Relaxed surfaces of ScMnSi (P-62m)

Miller indices refer to the conventional cell with roughly a = 6.5 Å, c = 3.9 Å. A slab's termination, or an adsorbate's site, needn't be the most stable one. Unless it was free, the lattice is the bulk crystal's, which may come from another functional.

A (20-21) slab (30 Mn, 30 Sc and 30 Si atoms, net moment 0.2 μB), relaxed in r2SCAN with the first 28 atoms held:
90
Lattice="10.2762 0 0 -4.2744 12.4798 0 0 0 26.4498" pbc="T T F"
Sc -0.286 1.918 11.294
Si 7.253 2.434 11.306
Sc -2.423 8.158 11.294
Si 5.116 8.674 11.306
Mn 2.618 2.675 12.07
Mn 0.481 8.915 12.07
Sc 5.413 3.817 12.875
Si 7.243 5.921 12.851
Sc 3.276 10.057 12.875
Si 5.106 12.161 12.851
Sc 1.837 0.065 13.237
Si 0.596 3.659 13.224
Mn 2.621 5.167 13.187
Sc -0.3 6.305 13.237
Si -1.541 9.899 13.224
Mn 0.484 11.407 13.187
Mn 8.359 3.614 13.277
Mn 6.222 9.854 13.277
Sc 6.976 0.886 13.604
Si 4.239 1.401 13.616
Sc 4.839 7.126 13.604
Si 2.102 7.641 13.616
Mn -0.396 1.643 14.38
Mn -2.534 7.883 14.38
Sc 2.399 2.785 15.185
Si 4.229 4.889 15.161
Sc 0.261 9.025 15.185
Si 2.091 11.129 15.161
Mn 6.374 11.053 7.719
Si 5.133 1.747 8.228
Si 3.044 7.941 8.189
Sc 1.209 5.911 8.332
Sc -0.954 12.177 8.325
Mn 0.53 1.059 8.555
Sc 7.806 2.303 8.602
Si 6.632 5.627 8.634
Mn 4.088 5.733 8.695
Mn -1.709 7.174 8.65
Sc 5.725 8.206 8.665
Mn 1.941 12.051 8.696
Si 4.433 12.197 8.663
Si -2.137 9.667 8.813
Si 0.034 3.489 8.939
Sc 0.612 9.148 8.932
Sc 2.741 2.967 8.999
Mn 3.556 9.971 9.609
Mn 5.594 3.678 9.763
Sc 8.427 4.83 10.55
Si 2.132 0.71 10.559
Si 0.008 6.948 10.561
Sc 6.259 11.078 10.57
Sc 4.851 1.074 10.944
Si 3.603 4.678 10.943
Mn 5.636 6.198 10.906
Sc 2.724 7.349 10.922
Mn -1.059 10.869 10.924
Si 1.48 10.864 10.878
Mn 3.455 12.44 10.933
Mn 1.1 4.644 10.971
Mn 5.346 2.601 15.55
Si 7.864 2.604 15.546
Mn -0.407 4.136 15.494
Sc 6.969 5.268 15.537
Mn 3.236 8.833 15.539
Si 5.765 8.857 15.547
Mn -2.506 10.375 15.525
Sc 4.829 11.513 15.552
Si 1.218 0.369 15.902
Sc 1.856 6.08 15.917
Si -0.905 6.595 15.912
Sc -0.292 12.341 15.938
Mn 4.788 6.874 16.718
Mn 6.832 0.625 16.807
Sc 9.658 1.703 17.48
Si 1.14 3.816 17.485
Sc 7.559 7.927 17.504
Si -0.93 10.027 17.59
Mn 2.303 1.601 17.833
Si 4.746 1.772 17.838
Mn 6.786 3.169 17.812
Mn 0.277 7.808 17.844
Si 2.759 7.825 17.839
Mn 4.726 9.376 17.822
Sc 1.923 10.42 17.826
Sc 3.903 4.376 17.864
Sc -1.243 5.102 18.138
Sc -3.294 11.438 18.186
Si 6.368 5.586 18.262
Si 4.257 11.811 18.273
Mn -0.41 12.15 18.787

A (21-31) slab (36 Mn, 36 Sc and 36 Si atoms), relaxed in r2SCAN with the first 44 atoms held:
108
Lattice="12.0542 0 0 -3.8317 12.9752 0 0 0 25.9532" pbc="T T F"
Mn 5.369 3.091 10.903
Si 3.443 4.722 10.927
Mn -2.574 9.578 10.903
Si 7.554 11.21 10.927
Sc 7.859 1.473 11.238
Sc -0.084 7.961 11.238
Si -0.776 5.255 11.253
Si 3.335 11.743 11.253
Sc 4.72 0.091 11.444
Sc 8.831 6.579 11.444
Sc 0.34 2.823 12.032
Sc 4.451 9.311 12.032
Mn 1.504 5.532 12.331
Mn 5.615 12.02 12.331
Mn 9.446 3.83 12.419
Mn 1.503 10.317 12.419
Si 2.277 0.896 12.515
Si 6.388 7.384 12.515
Si 10.101 1.436 12.821
Mn 4.084 6.292 12.797
Si 2.158 7.924 12.821
Mn 8.196 12.78 12.797
Si 5.882 1.969 13.147
Sc 6.574 4.674 13.132
Si -2.061 8.457 13.147
Sc -1.369 11.162 13.132
Sc 3.435 3.293 13.338
Sc 7.546 9.78 13.338
Sc -0.945 6.024 13.926
Sc 3.166 12.512 13.926
Mn 8.162 2.246 14.225
Mn 0.219 8.734 14.225
Mn 4.049 0.543 14.313
Mn 8.161 7.031 14.313
Si 0.992 4.097 14.409
Si 5.103 10.585 14.409
Mn 10.743 3.006 14.691
Si 8.816 4.638 14.715
Mn 2.8 9.494 14.691
Si 0.873 11.125 14.715
Sc 1.178 1.388 15.026
Si 4.597 5.17 15.041
Sc 5.289 7.876 15.026
Si -3.346 11.658 15.041
Si 5.914 5.415 7.477
Si -2.029 11.902 7.477
Sc 2.438 1.59 7.647
Sc 6.549 8.078 7.647
Sc 11.416 0.111 7.798
Sc 3.473 6.599 7.798
Sc 7.014 2.972 8.268
Sc -0.929 9.46 8.268
Si 8.934 0.965 8.642
Mn 4.113 3.957 8.592
Mn 8.199 5.643 8.559
Si 0.991 7.453 8.642
Mn 8.224 10.444 8.592
Mn 0.256 12.131 8.559
Si 4.772 1.561 9.02
Mn -1.299 6.367 8.979
Si 8.883 8.049 9.02
Mn 2.812 12.855 8.979
Sc 1.211 4.742 9.332
Sc 5.323 11.229 9.332
Si 0.471 2.04 9.383
Si 4.582 8.527 9.383
Sc 10.066 3.394 9.5
Sc 2.123 9.881 9.5
Sc 5.72 6.107 10.17
Sc -2.223 12.595 10.17
Mn 2.782 2.357 10.447
Mn 6.893 8.845 10.447
Mn 10.697 0.633 10.518
Mn 2.754 7.12 10.518
Si 7.671 4.177 10.623
Si -0.272 10.665 10.623
Sc 10.091 0.008 15.21
Sc 2.148 6.495 15.21
Sc 5.692 2.707 15.835
Sc -2.251 9.195 15.835
Mn 2.792 3.763 16.142
Mn 6.896 5.434 16.135
Mn 6.903 10.25 16.142
Mn -1.046 11.921 16.135
Si 7.635 0.79 16.362
Si -0.308 7.277 16.362
Mn 9.452 6.214 16.584
Mn 1.509 12.702 16.584
Si 3.382 1.318 16.662
Si 7.493 7.806 16.662
Sc -0.025 4.568 16.882
Sc 4.086 11.056 16.882
Si 11.205 1.929 17.035
Si 3.262 8.416 17.035
Sc 8.718 3.199 17.119
Sc 0.775 9.686 17.119
Sc 4.485 5.918 17.712
Sc -3.458 12.406 17.712
Mn 9.495 0.379 18.038
Mn 1.473 2.263 17.964
Mn 1.552 6.867 18.038
Mn 5.585 8.75 17.964
Si 6.37 4.039 18.138
Si -1.573 10.526 18.138
Mn 4.122 3.048 18.36
Mn 8.233 9.536 18.36
Si 2.21 4.59 18.52
Si 6.322 11.077 18.52

A (21-30) slab (18 Mn, 18 Sc and 18 Si atoms, net moment 0.5 μB), relaxed in r2SCAN with the first 24 atoms held:
54
Lattice="3.9354 0 0 0 17.479 0 0 0 28.5301" pbc="T T F"
Mn 0 2.606 11.757
Si 0 0.029 12.09
Mn 0 9.738 12.195
Sc 1.968 15.533 12.247
Mn 0 5.279 12.275
Sc 1.968 12.139 12.467
Si 1.968 3.78 12.791
Si 0 7.538 13.515
Sc 1.968 1.145 13.718
Mn 0 13.851 13.91
Si 0 11.274 14.243
Mn 0 3.503 14.348
Sc 1.968 9.299 14.401
Mn 0 16.524 14.428
Sc 1.968 5.905 14.62
Si 1.968 15.024 14.944
Si 0 1.304 15.668
Sc 1.968 12.39 15.872
Mn 0 7.617 16.063
Si 0 5.04 16.397
Mn 0 14.748 16.502
Sc 1.968 3.064 16.554
Mn 0 10.29 16.581
Sc 1.968 17.149 16.773
Mn 0 14.963 7.525
Si 0 12.479 7.831
Sc 1.968 10.659 7.999
Mn 0 0.351 8.082
Si 1.968 16.272 8.424
Si 0 2.536 9.267
Sc 1.968 13.618 9.398
Mn 0 8.765 9.593
Sc 1.968 4.337 9.944
Si 0 6.271 10.002
Mn 0 15.951 10.044
Mn 0 11.504 10.122
Sc 1.968 0.931 10.31
Si 1.968 9.988 10.653
Si 0 13.754 11.37
Sc 1.968 7.356 11.535
Si 1.968 8.77 17.072
Si 0 12.544 17.856
Sc 1.968 6.155 18.063
Mn 0 1.388 18.231
Sc 1.968 14.372 18.515
Si 0 16.304 18.601
Mn 0 4.069 18.737
Mn 0 8.469 18.668
Sc 1.968 10.903 18.787
Si 1.968 2.611 19.214
Si 0 6.288 20.009
Sc 1.968 0.027 20.128
Mn 0 2.267 20.801
Sc 1.968 4.752 20.982

A (30-31) slab (36 Mn, 36 Sc and 36 Si atoms), relaxed in r2SCAN with the first 42 atoms held:
108
Lattice="13.1915 0 0 3.3297 13.113 0 0 0 25.1698" pbc="T T F"
Mn 1.683 1.064 10.863
Mn 8.278 1.064 10.863
Si 6.585 5.429 10.875
Si 13.181 5.429 10.875
Si 3.282 9.803 10.87
Si 9.878 9.803 10.87
Mn 4.04 5.201 11.349
Mn 10.636 5.201 11.349
Sc 1.907 7.417 11.285
Sc 8.503 7.417 11.285
Si 3.269 2.837 11.718
Sc 6.062 2.83 11.733
Si 9.864 2.837 11.718
Sc 12.658 2.83 11.733
Mn 4.039 0.464 12.106
Mn 10.634 0.464 12.106
Sc 5.187 11.352 12.186
Sc 11.783 11.352 12.186
Si 6.548 0.233 12.582
Si 13.144 0.233 12.582
Mn 1.683 4.608 12.575
Mn 8.278 4.608 12.575
Si 6.585 8.973 12.588
Si 13.181 8.973 12.588
Sc 8.503 10.96 12.997
Sc 15.099 10.96 12.997
Mn 4.04 8.744 13.061
Mn 10.636 8.744 13.061
Si 3.269 6.38 13.43
Sc 6.062 6.373 13.445
Si 9.864 6.38 13.43
Sc 12.658 6.373 13.445
Mn 4.039 4.007 13.818
Mn 10.634 4.007 13.818
Sc 1.858 1.782 13.899
Sc 8.453 1.782 13.899
Si 6.548 3.777 14.295
Si 13.144 3.777 14.295
Mn 8.278 8.151 14.288
Mn 14.874 8.151 14.288
Si 6.585 12.516 14.3
Si 13.181 12.516 14.3
Si 3.369 11.405 7.498
Si 9.964 11.405 7.498
Sc 1.766 0.358 7.99
Sc 8.362 0.358 7.99
Mn 7.543 11.202 7.976
Mn 14.139 11.202 7.976
Sc 2.846 8.876 8.292
Sc 9.441 8.876 8.292
Si 6.649 8.849 8.362
Si 13.245 8.849 8.362
Mn 7.423 6.564 8.728
Mn 14.018 6.564 8.728
Sc 5.194 4.283 8.815
Sc 11.79 4.283 8.815
Si 3.284 6.215 9.092
Si 9.879 6.215 9.092
Mn 5.034 10.636 9.111
Mn 11.629 10.636 9.111
Si 6.548 1.93 9.171
Si 13.144 1.93 9.171
Sc 1.9 3.846 9.541
Sc 8.496 3.846 9.541
Mn 4.062 1.674 9.605
Mn 10.657 1.674 9.605
Si 6.605 12.422 9.997
Sc 9.38 12.424 10.006
Si 13.201 12.422 9.997
Sc 15.976 12.424 10.006
Sc 5.181 7.81 10.435
Sc 11.777 7.81 10.435
Mn 7.394 10.06 10.43
Mn 13.99 10.06 10.43
Sc 5.163 1.385 14.716
Sc 11.759 1.385 14.716
Mn 4.05 12.277 14.758
Mn 10.645 12.277 14.758
Si 3.229 9.909 15.164
Sc 6.052 9.887 15.159
Si 9.825 9.909 15.164
Sc 12.647 9.887 15.159
Sc 1.842 5.382 15.625
Sc 8.438 5.382 15.625
Mn 4.03 7.543 15.55
Mn 10.626 7.543 15.55
Si 6.513 7.291 16.024
Si 13.108 7.291 16.024
Si 3.189 3.003 16.075
Si 9.784 3.003 16.075
Mn 8.296 11.706 16.067
Mn 14.892 11.706 16.067
Mn 0.723 2.687 16.434
Mn 7.319 2.687 16.434
Sc 5.206 4.888 16.385
Sc 11.802 4.888 16.385
Sc 2.725 0.278 16.862
Sc 9.321 0.278 16.862
Si 6.592 0.363 16.893
Si 13.188 0.363 16.893
Sc 8.328 8.811 17.24
Sc 14.924 8.811 17.24
Mn 4.156 11.123 17.201
Mn 10.751 11.123 17.201
Mn 4.997 2.124 17.523
Mn 11.592 2.124 17.523
Si 6.603 10.849 17.676
Si 13.199 10.849 17.676
